Relaxed structures from a DFT study of an N vacancy near the interface of SiO2 on Si3N4

They can include metastable forms and reference structures, such as a clean host or a free molecule. Learned potentials proposed many of the starting structures, and made any amorphous part.

A periodic cell (H11N80O75Si97, charge +1), relaxed in HSE06:
263
Lattice="11.3 0 0 0 11.3 0 0.0291 0.0511 25.4063" pbc="T T T"
O 6.291 10.131 0.152
Si 6.857 8.614 0.26
Si 3.205 9.705 0.315
O 10.497 10.575 0.333
O 8.983 5.9 0.383
N 1.771 6.444 0.359
N 10.704 7.853 0.454
Si 9.621 2.239 0.707
O 4.993 5.906 0.811
N 4.184 8.349 0.826
O 11.078 2.925 0.947
N 1.667 9.24 0.886
Si 1.151 2.007 1.073
Si 6.122 4.78 1.104
N 3.765 11.124 1.095
N 8.296 3.084 1.322
Si 3.473 3.818 1.349
Si 5.497 10.897 1.294
Si 9.995 6.602 1.429
N 6.257 1.023 1.636
O 2.545 2.533 1.707
N 9.253 0.854 1.834
N 5.081 3.5 1.75
N 6.616 7.948 1.845
Si 10.612 11.114 1.891
N 11.186 5.491 2.03
Si 1.507 6.113 1.983
Si 7.766 1.58 2.092
N 0.672 0.864 2.224
N 2.705 4.952 2.355
Si 5.02 8.403 2.386
N 7.106 5.262 2.454
Si 1.288 9.171 2.578
Si 5.51 2.138 2.741
Si 8.028 3.873 2.835
N 5.192 10.042 2.811
N 9.138 7.09 2.921
H 10.257 9.041 2.946
N 10.97 9.755 2.858
Si 3.742 11.002 2.887
Si 7.384 6.904 2.961
N 1.456 7.523 3.096
N 7.066 2.523 3.435
Si 10.966 4.599 3.483
H 3.605 6.88 3.482
N 2.37 10.161 3.511
N 4.291 1.245 3.645
N 4.386 7.477 3.704
Si 0.695 1.673 3.828
N 0.863 3.404 3.759
N 9.484 3.819 3.777
Si 2.366 4.218 3.858
H 9.722 1.875 4.087
N 10.444 1.259 4.428
Si 9.645 6.699 4.553
N 6.809 7.332 4.591
N 11.146 5.973 4.679
Si 1.327 6.892 4.738
N 2.397 5.641 4.75
N 1.938 1.113 4.91
N 3.414 3.499 5.007
Si 3.501 1.836 5.107
N 8.45 5.522 5.149
Si 1.87 10.688 5.087
H 7.407 2.453 5.203
Si 5.226 7.183 5.167
Si 9.037 3.989 5.503
N 0.294 10.371 5.646
Si 10.239 0.269 5.737
Si 7.771 6.808 5.924
N 9.23 7.768 5.859
N 8.039 2.694 5.978
Si 3.281 4.952 5.976
N 4.832 5.653 6.047
N 1.848 7.66 6.237
N 3.038 10.106 6.24
N 8.872 10.664 6.262
H 5.535 10.658 6.407
H 10.81 4.971 6.499
N 5.066 8.267 6.562
N 4.144 1.505 6.695
N 10.147 4.248 6.752
Si 3.347 8.492 6.805
Si 9.239 9.082 6.888
Si 4.254 11.099 6.945
N 10.668 0.813 7.28
Si 0.317 10.611 7.337
N 2.228 5.105 7.389
Si 5.773 5.253 7.439
N 6.991 6.541 7.399
Si 7.43 2.477 7.556
N 6.025 3.517 7.664
Si 1.828 6.744 7.752
Si 6.353 8.137 7.834
N 7.727 9.194 7.841
Si 8.056 10.965 7.827
N 6.762 0.851 7.932
N 10.692 9.298 7.966
N 1.573 0.191 8.107
Si 4.647 2.511 8.094
Si 10.181 3.713 8.347
N 3.171 7.644 8.334
Si 0.407 1.405 8.449
N 0.518 3.07 8.45
N 8.861 2.624 8.554
Si 1.912 4.005 8.658
N 4.177 10.791 8.676
N 3.249 3.067 8.897
N 4.897 5.499 8.865
N 0.561 6.92 8.941
Si 5.628 0.314 9.187
Si 0.211 8.579 9.263
Si 9.153 1.114 9.429
Si 4.319 6.983 9.431
N 5.668 8.082 9.441
Si 2.544 10.948 9.375
H 5.276 4.938 9.616
N 5.04 1.779 9.732
N 10.177 4.844 9.663
N 1.661 9.518 9.823
N 10.851 0.935 9.909
N 1.708 4.826 10.184
Si 0.242 5.715 10.21
N 6.526 10.588 10.198
H 9.421 4.69 10.314
Si 3.508 2.26 10.415
N 2.287 0.993 10.598
Si 6.032 9.053 10.776
N 8.239 1.482 10.896
N 10.873 8.656 10.868
N 3.888 6.482 11.034
H 8.8 6.942 11.039
Si 0.556 0.806 11.281
Si 7.303 0.137 11.426
Si 2.94 5.016 11.353
Si 1.154 9.207 11.418
N 3.627 3.434 11.729
Si 9.99 7.473 11.698
O 7.285 8.742 11.834
N 4.672 9.129 11.848
N 11.204 6.263 11.88
N 0.865 10.658 12.221
Si 3.831 7.669 12.272
N 8.736 10.909 12.339
Si 9.14 1.312 12.378
N 2.1 8.077 12.366
N 10.819 1.727 12.466
N 6.111 0.106 12.715
O 2.269 5.455 12.79
Si 1.224 6.677 12.927
O 5.488 4.748 12.972
Si 8.174 9.515 12.979
Si 4.801 10.323 13.114
Si 4.43 3.523 13.302
N 9.46 8.233 13.251
O 3.355 11.017 13.252
O 8.059 1.936 13.472
Si 1.799 10.815 13.627
N 4.679 7.118 13.737
H 10.259 8.71 13.675
O 5.394 2.347 13.805
Si 6.6 1.31 13.87
O 7.443 6.642 13.949
Si 0.14 1.942 14.046
Si 5.922 5.939 13.959
O 1.343 0.9 14.243
O 0.859 3.329 14.431
O 0.852 7.062 14.47
O 3.426 3.707 14.592
Si 8.353 7.793 14.64
N 7.676 9.363 14.624
O 1.437 9.643 14.668
N 5.038 9.681 14.722
O 10.262 1.615 15.093
Si 4.596 8.085 15.158
O 6.665 0.538 15.288
O 6.054 5.188 15.39
Si 1.558 8.216 15.412
Si 2.112 3.371 15.497
Si 6.441 10.246 15.537
O 3.107 7.922 15.727
O 9.236 7.701 15.95
O 2.26 1.954 16.323
O 5.662 7.507 16.276
O 1.639 4.53 16.562
Si 10.248 1.849 16.693
Si 6.273 6.048 16.742
O 0.859 8.313 16.847
O 10.521 5.81 16.9
O 10.652 3.338 17.069
O 6.229 10.073 17.142
O 8.748 1.591 17.159
O 7.8 6.167 17.283
Si 9.314 6.776 17.294
O 0.051 0.909 17.388
Si 0.219 4.641 17.377
Si 1.66 0.92 17.47
O 1.984 10.605 17.543
O 5.46 5.248 17.837
Si 1.239 9.265 18.122
O 4.686 2.855 18.379
Si 7.989 1.853 18.552
O 7.281 3.315 18.56
Si 5.876 10.821 18.56
O 4.42 0.214 18.693
O 6.856 0.76 18.697
O 9.642 7.508 18.696
O 2.286 1.589 18.799
Si 5.804 3.966 18.761
O 11.104 9.669 18.753
O 0.416 4.833 18.942
Si 3.865 1.676 19.141
O 2.111 8.374 19.176
Si 9.983 8.843 19.581
O 9.047 1.559 19.726
O 8.569 9.58 19.776
O 6.058 9.849 19.847
O 5.753 4.618 20.224
O 3.818 6.529 20.236
Si 0.703 4.889 20.523
Si 2.48 7.431 20.469
O 3.977 2.116 20.687
O 1.857 3.786 20.754
O 1.264 6.394 20.817
Si 7.356 9.84 20.834
Si 4.83 5.599 21.121
O 10.599 8.733 21.08
Si 8.953 0.99 21.247
O 10.644 4.506 21.356
Si 3.151 3.218 21.538
O 7.642 11.327 21.463
O 10.214 0.044 21.598
O 2.812 8.41 21.722
O 3.998 4.52 22.001
O 5.773 6.538 22.001
O 7.231 8.707 21.987
O 8.947 2.378 22.08
Si 10.819 9.954 22.162
O 1.096 10.252 22.392
Si 10.027 3.515 22.518
O 2.656 2.415 22.82
Si 6.8 7.403 22.887
O 11.273 2.647 23.046
Si 2.154 9.176 22.977
O 8.075 6.476 23.289
O 10.101 9.457 23.514
Si 1.41 2.907 23.696
O 9.31 4.31 23.73
O 1.461 4.586 23.752
O 1.239 8.121 23.804
O 3.664 6.526 24.031
O 3.199 9.786 24.068
N 6.104 7.776 24.407
Si 8.312 5.357 24.456
Si 2.532 5.479 24.6
H 9.511 1.812 24.742
O 1.52 1.863 24.929
O 6.909 4.75 25.04
Si 9.946 9.256 25.107
O 3.346 4.217 25.208
Si 4.7 7.146 25.152
Si 1.056 7.965 25.397
O 8.43 8.876 25.38

A periodic cell (H11N80O75Si97, net moment 1 μB), relaxed in HSE06:
263
Lattice="11.3 0 0 0 11.3 0 0.0291 0.0511 25.4063" pbc="T T T"
O 6.303 10.149 0.149
Si 6.871 8.63 0.249
Si 3.218 9.731 0.313
O 10.502 10.598 0.332
O 9.015 5.911 0.374
N 1.789 6.477 0.359
N 10.719 7.88 0.452
Si 9.636 2.266 0.707
O 5.005 5.925 0.793
N 4.197 8.371 0.813
N 1.681 9.27 0.889
O 11.086 2.961 0.952
Si 1.159 2.041 1.064
Si 6.14 4.805 1.09
N 3.781 11.147 1.097
N 8.303 3.107 1.311
Si 3.487 3.848 1.336
Si 5.513 10.912 1.296
Si 10.009 6.63 1.432
N 6.276 1.038 1.635
O 2.56 2.562 1.688
N 5.096 3.521 1.73
N 9.273 0.886 1.841
N 6.633 7.968 1.834
Si 10.63 11.142 1.888
N 11.203 5.521 2.024
Si 1.523 6.142 1.981
Si 7.782 1.605 2.091
N 0.689 0.896 2.216
N 2.725 4.981 2.349
N 7.116 5.292 2.442
Si 5.035 8.414 2.373
Si 1.303 9.197 2.583
Si 5.522 2.162 2.727
Si 8.037 3.904 2.821
N 5.201 10.052 2.809
N 9.151 7.12 2.924
N 10.988 9.789 2.862
Si 3.755 11.02 2.889
Si 7.397 6.933 2.968
H 10.27 9.082 2.972
N 1.468 7.549 3.094
N 7.075 2.554 3.423
H 3.628 6.861 3.432
Si 10.976 4.634 3.478
N 2.381 10.187 3.521
N 4.308 1.268 3.632
N 0.88 3.441 3.743
N 4.402 7.462 3.667
Si 0.724 1.712 3.825
N 9.487 3.864 3.761
Si 2.385 4.248 3.854
H 9.756 1.915 4.105
N 10.492 1.322 4.455
Si 9.649 6.74 4.574
N 6.811 7.38 4.59
N 2.414 5.669 4.746
N 11.151 6.001 4.668
Si 1.331 6.913 4.737
N 1.96 1.139 4.906
N 3.425 3.517 5.001
Si 3.526 1.853 5.101
N 8.434 5.569 5.144
Si 5.222 7.177 5.144
Si 1.873 10.717 5.099
H 7.422 2.477 5.194
Si 9.029 4.034 5.481
Si 10.268 0.303 5.74
N 0.312 10.407 5.681
Si 7.776 6.87 5.942
N 9.253 7.793 5.895
N 8.073 2.704 5.956
Si 3.297 4.974 5.975
N 4.862 5.643 6.024
N 8.896 10.65 6.027
N 1.817 7.685 6.233
N 3.035 10.124 6.246
H 10.814 5.025 6.437
N 5 8.256 6.518
H 5.494 10.622 6.472
N 4.176 1.507 6.682
N 10.158 4.3 6.698
Si 7.278 10.844 6.67
Si 3.31 8.497 6.799
Si 9.191 9.168 6.891
Si 4.163 11.127 7.037
N 10.62 0.783 7.342
N 2.254 5.139 7.377
Si 5.794 5.253 7.434
N 6.973 6.565 7.403
Si 0.289 10.611 7.384
Si 7.486 2.452 7.545
N 7.511 9.262 7.486
N 6.078 3.524 7.646
Si 1.806 6.764 7.755
Si 6.254 8.136 7.799
N 6.845 0.826 7.875
N 10.62 9.325 8.003
N 1.584 0.184 8.123
Si 4.698 2.529 8.089
N 0.564 3.102 8.307
Si 10.233 3.759 8.281
N 3.149 7.662 8.33
Si 0.455 1.442 8.418
N 8.918 2.666 8.519
Si 1.945 4.021 8.632
N 4.181 10.827 8.735
N 4.9 5.52 8.848
N 3.275 3.065 8.87
N 0.542 6.94 8.93
Si 5.71 0.332 9.188
Si 0.173 8.592 9.294
Si 4.299 6.997 9.434
N 5.614 8.142 9.436
Si 2.541 10.962 9.437
Si 9.322 1.38 9.603
N 10.203 4.837 9.616
H 5.272 4.966 9.609
N 5.105 1.812 9.685
N 1.638 9.534 9.842
N 11.013 1.143 9.958
N 1.705 4.824 10.149
H 9.426 4.69 10.244
Si 0.235 5.726 10.204
N 6.538 10.62 10.236
Si 3.569 2.266 10.4
N 2.366 0.994 10.648
Si 8.107 11.214 10.618
Si 5.903 9.135 10.813
N 10.871 8.659 10.894
N 8.384 1.674 11.014
N 3.869 6.479 11.023
H 8.786 6.988 11.07
Si 2.93 5.008 11.333
Si 0.609 0.834 11.368
Si 1.148 9.191 11.449
N 3.672 3.459 11.689
N 11.173 6.238 11.843
Si 9.96 7.507 11.781
O 7.078 8.748 11.9
N 4.499 9.161 11.881
N 8.73 10.79 12.205
Si 3.774 7.635 12.294
N 0.934 10.655 12.261
N 2.042 8.008 12.374
Si 9.058 1.207 12.486
N 10.783 1.603 12.578
O 2.241 5.407 12.762
O 5.597 4.737 12.924
Si 1.166 6.608 12.924
Si 7.463 9.959 12.964
N 6.099 11.067 12.998
Si 4.522 3.53 13.239
N 9.613 8.156 13.323
Si 4.632 10.232 13.28
H 10.183 8.973 13.512
O 3.276 11.102 13.469
O 5.401 2.237 13.575
O 8.038 1.636 13.697
N 4.654 7.052 13.736
Si 1.717 10.738 13.769
Si 6.503 1.144 13.939
Si 6.007 5.961 13.902
O 7.448 6.761 13.886
Si 0.122 1.882 14.116
O 1.167 3.101 14.201
O 0.858 6.886 14.503
Si 8.403 7.953 14.512
O 0.962 0.579 14.586
O 3.591 3.731 14.597
N 7.579 9.462 14.62
O 1.531 9.428 14.664
N 4.86 9.544 14.868
O 10.255 2.125 15.183
Si 4.527 7.921 15.224
O 6.199 5.16 15.309
O 6.371 0.532 15.45
Si 2.239 3.3 15.413
Si 1.547 8.027 15.448
Si 6.29 10.195 15.606
O 3.064 7.636 15.823
O 9.096 7.774 15.96
O 2.417 1.889 16.245
O 5.644 7.401 16.308
O 1.538 4.384 16.45
Si 6.337 5.97 16.697
Si 10.247 1.985 16.783
O 10.509 5.815 16.827
O 0.836 8.249 16.872
O 8.761 1.549 17.164
Si 9.297 6.8 17.23
O 6.159 9.968 17.22
O 0.094 0.97 17.271
O 7.827 6.096 17.324
Si 1.699 0.904 17.372
Si 0.212 4.676 17.384
O 10.581 3.377 17.488
O 1.973 10.582 17.484
O 5.479 5.129 17.734
Si 1.227 9.257 18.094
O 4.694 2.8 18.384
Si 7.983 1.79 18.547
O 7.285 3.251 18.591
Si 5.847 10.771 18.6
O 6.851 0.697 18.698
O 2.278 1.574 18.73
Si 5.813 3.918 18.732
O 9.655 7.519 18.653
O 11.101 9.694 18.732
O 4.396 0.168 18.752
O 0.584 5.079 18.889
Si 3.841 1.644 19.132
O 2.104 8.407 19.189
Si 9.982 8.848 19.543
O 9.053 1.504 19.714
O 8.568 9.583 19.776
O 6.044 9.837 19.916
O 5.752 4.64 20.168
O 3.844 6.576 20.216
Si 0.74 4.968 20.489
Si 2.507 7.475 20.474
O 3.927 2.106 20.676
O 1.846 3.813 20.72
O 1.315 6.44 20.904
Si 7.372 9.845 20.85
Si 4.847 5.619 21.079
O 10.603 8.749 21.052
Si 8.968 0.993 21.246
O 10.659 4.545 21.285
Si 3.139 3.245 21.505
O 7.663 11.328 21.491
O 10.233 0.061 21.617
O 2.864 8.455 21.726
O 8.967 2.409 22.038
O 4.003 4.542 21.952
O 5.8 6.532 21.986
O 7.265 8.713 22.006
Si 10.833 9.957 22.141
O 1.11 10.261 22.375
Si 10.044 3.557 22.458
O 2.662 2.471 22.815
Si 6.814 7.408 22.878
O 11.287 2.693 23.002
Si 2.179 9.206 22.971
O 8.095 6.497 23.288
O 10.131 9.462 23.506
Si 1.409 2.952 23.681
O 9.331 4.339 23.688
O 1.455 4.629 23.752
O 1.269 8.149 23.806
O 3.673 6.552 24.018
O 3.211 9.829 24.069
Si 8.341 5.374 24.444
N 6.115 7.792 24.396
Si 2.537 5.513 24.592
H 9.537 1.838 24.74
O 1.507 1.904 24.913
O 6.935 4.771 25.03
Si 4.71 7.168 25.138
Si 9.96 9.277 25.097
O 3.35 4.247 25.195
Si 1.072 7.996 25.397
O 8.442 8.896 25.362

A periodic cell (H11N80O75Si97, charge -1, net moment 2 μB), relaxed in HSE06:
263
Lattice="11.3 0 0 0 11.3 0 0.0291 0.0511 25.4063" pbc="T T T"
Si 1.042 7.93 0
O 6.302 10.136 0.156
Si 6.87 8.617 0.258
Si 3.219 9.716 0.324
O 10.507 10.582 0.32
O 9.01 5.906 0.375
N 1.787 6.462 0.367
N 10.717 7.863 0.453
Si 9.63 2.253 0.703
O 5.011 5.908 0.79
N 4.198 8.355 0.819
O 11.087 2.94 0.934
N 1.682 9.253 0.896
Si 1.161 2.023 1.054
Si 6.144 4.787 1.093
N 3.781 11.132 1.103
N 8.307 3.098 1.322
Si 3.486 3.834 1.339
Si 5.512 10.898 1.305
Si 10.004 6.616 1.44
N 6.275 1.025 1.637
O 2.56 2.544 1.678
N 5.096 3.505 1.73
N 9.266 0.865 1.82
N 6.63 7.951 1.838
Si 10.629 11.128 1.882
N 11.196 5.501 2.028
Si 1.516 6.124 1.991
Si 7.781 1.594 2.096
N 0.693 0.875 2.2
N 2.719 4.961 2.351
N 7.115 5.276 2.444
Si 5.034 8.398 2.385
Si 1.302 9.18 2.593
Si 5.52 2.146 2.734
Si 8.037 3.89 2.838
N 5.201 10.037 2.814
N 9.146 7.109 2.925
N 10.985 9.773 2.85
Si 3.753 11.005 2.9
Si 7.391 6.916 2.979
H 10.265 9.075 2.991
N 1.46 7.53 3.101
N 7.072 2.539 3.426
H 3.606 6.861 3.438
Si 10.97 4.616 3.49
N 2.385 10.165 3.527
N 4.305 1.254 3.634
N 0.874 3.418 3.736
N 4.394 7.444 3.669
Si 0.719 1.686 3.82
N 9.485 3.845 3.779
Si 2.378 4.227 3.859
H 9.767 1.937 4.118
N 10.478 1.287 4.417
Si 9.64 6.724 4.579
N 6.793 7.367 4.591
N 2.402 5.647 4.748
N 11.14 5.982 4.67
Si 1.322 6.893 4.751
N 1.957 1.117 4.894
N 3.415 3.497 5.002
Si 3.517 1.834 5.111
N 8.414 5.558 5.127
Si 1.864 10.696 5.109
H 7.427 2.464 5.208
Si 5.205 7.158 5.157
Si 9.02 4.035 5.508
Si 10.247 0.278 5.717
N 0.3 10.381 5.658
Si 7.763 6.859 5.943
N 9.246 7.771 5.894
N 8.076 2.696 5.967
Si 3.275 4.95 5.989
N 4.838 5.625 6.032
N 8.874 10.618 5.988
N 1.808 7.658 6.242
N 3.008 10.11 6.274
H 10.766 5.069 6.503
N 4.982 8.24 6.521
H 5.463 10.597 6.476
Si 7.258 10.826 6.649
N 4.157 1.49 6.685
N 10.111 4.339 6.748
Si 3.293 8.477 6.818
Si 9.184 9.156 6.885
Si 4.149 11.113 7.058
N 10.596 0.768 7.29
N 2.219 5.099 7.381
Si 5.781 5.226 7.439
N 6.955 6.544 7.395
Si 0.272 10.618 7.366
N 7.495 9.238 7.458
Si 7.48 2.428 7.557
N 6.058 3.5 7.63
N 6.827 0.806 7.848
Si 1.792 6.731 7.77
Si 6.244 8.117 7.804
N 10.621 9.311 7.979
Si 4.678 2.515 8.098
N 1.514 0.2 8.162
N 0.499 3.073 8.349
Si 10.182 3.768 8.33
N 3.142 7.625 8.336
Si 0.309 1.41 8.478
N 8.878 2.663 8.544
Si 1.897 3.977 8.646
N 4.158 10.835 8.749
N 3.249 3.045 8.875
N 4.893 5.494 8.855
N 0.517 6.922 8.927
Si 5.727 0.328 9.203
Si 0.168 8.588 9.286
Si 4.3 6.975 9.443
N 5.616 8.113 9.441
Si 2.51 10.976 9.444
H 5.271 4.94 9.614
N 5.098 1.808 9.689
N 10.149 4.851 9.666
N 1.641 9.519 9.837
Si 9.135 1.647 9.938
N 10.892 1.116 10.015
N 1.687 4.816 10.153
Si 0.208 5.716 10.216
N 6.57 10.59 10.183
Si 8.339 10.811 10.339
Si 3.552 2.252 10.41
H 9.571 4.438 10.403
N 2.341 0.992 10.662
Si 5.923 9.144 10.8
N 10.877 8.654 10.885
N 3.861 6.472 11.029
H 8.774 6.995 11.09
N 8.618 2.449 11.275
Si 2.915 5.002 11.331
Si 0.553 0.833 11.394
Si 1.149 9.188 11.446
N 3.668 3.462 11.693
Si 9.957 7.519 11.777
N 11.171 6.248 11.856
O 7.118 8.829 11.902
N 4.524 9.155 11.878
N 8.692 11.002 12.089
Si 3.777 7.64 12.29
N 0.93 10.64 12.274
N 2.049 8.01 12.378
Si 9.031 1.407 12.475
N 10.839 1.579 12.641
O 2.234 5.404 12.764
O 5.595 4.777 12.905
Si 1.169 6.613 12.926
Si 7.491 10.113 12.894
N 6.074 11.132 12.988
Si 4.526 3.57 13.237
N 9.635 8.215 13.304
Si 4.65 10.241 13.267
H 10.193 9.047 13.46
O 3.283 11.089 13.463
O 5.403 2.293 13.606
N 4.649 7.061 13.739
O 8.044 1.611 13.795
Si 1.726 10.734 13.769
Si 6.024 5.997 13.877
O 7.439 6.841 13.865
Si 6.493 1.187 13.957
Si 0.173 1.869 14.144
O 1.202 3.105 14.233
O 0.878 6.883 14.514
Si 8.401 8.042 14.469
O 1.024 0.574 14.641
O 3.609 3.788 14.613
N 7.618 9.571 14.568
O 1.547 9.425 14.671
N 4.889 9.549 14.858
O 10.304 2.137 15.209
Si 4.541 7.934 15.222
O 6.251 5.185 15.277
Si 2.268 3.334 15.43
Si 1.564 8.029 15.45
O 6.314 0.57 15.467
Si 6.309 10.233 15.576
O 3.083 7.653 15.843
O 9.067 7.819 15.935
O 2.457 1.931 16.281
O 5.653 7.406 16.31
O 1.549 4.412 16.47
Si 6.364 5.981 16.671
Si 10.273 2.011 16.798
O 10.519 5.854 16.808
O 0.851 8.258 16.878
O 8.79 1.556 17.179
Si 9.3 6.84 17.193
O 6.202 9.978 17.199
O 0.122 1.012 17.316
O 7.845 6.114 17.319
Si 1.726 0.927 17.376
Si 0.211 4.711 17.377
O 10.573 3.416 17.499
O 1.99 10.6 17.484
O 5.513 5.116 17.7
Si 1.241 9.275 18.088
O 4.723 2.801 18.386
Si 8.008 1.792 18.555
O 7.311 3.254 18.612
O 9.66 7.554 18.624
Si 5.878 10.77 18.578
O 4.427 0.169 18.744
O 6.878 0.698 18.709
Si 5.84 3.925 18.719
O 11.118 9.719 18.733
O 2.308 1.568 18.751
O 0.574 5.116 18.889
Si 3.873 1.643 19.131
O 2.108 8.425 19.197
Si 9.996 8.866 19.529
O 9.073 1.501 19.729
O 8.586 9.602 19.784
O 6.063 9.833 19.9
O 5.763 4.665 20.149
O 3.848 6.59 20.208
Si 0.744 4.978 20.482
Si 2.51 7.486 20.473
O 3.953 2.114 20.676
O 1.854 3.821 20.702
Si 7.378 9.848 20.848
O 1.325 6.444 20.911
O 10.615 8.75 21.042
Si 4.852 5.63 21.065
Si 8.973 0.99 21.256
O 10.668 4.546 21.286
Si 3.146 3.251 21.489
O 7.663 11.33 21.498
O 10.232 0.055 21.641
O 2.869 8.456 21.733
O 4.009 4.549 21.935
O 8.971 2.408 22.046
O 5.798 6.54 21.982
O 7.267 8.715 22.004
Si 10.833 9.944 22.146
O 1.108 10.252 22.39
Si 10.051 3.558 22.458
O 2.667 2.477 22.8
Si 6.814 7.409 22.878
O 11.294 2.692 22.998
Si 2.18 9.197 22.982
O 8.091 6.491 23.287
O 10.128 9.431 23.503
Si 1.417 2.949 23.675
O 9.339 4.343 23.686
O 1.46 4.626 23.751
O 1.274 8.135 23.814
O 3.673 6.543 24.024
O 3.212 9.819 24.078
Si 8.34 5.368 24.445
N 6.115 7.785 24.398
Si 2.538 5.505 24.6
H 9.518 1.843 24.731
O 1.518 1.896 24.901
O 6.938 4.755 25.028
Si 4.714 7.157 25.144
Si 9.961 9.259 25.098
O 3.351 4.237 25.197
O 8.441 8.886 25.365
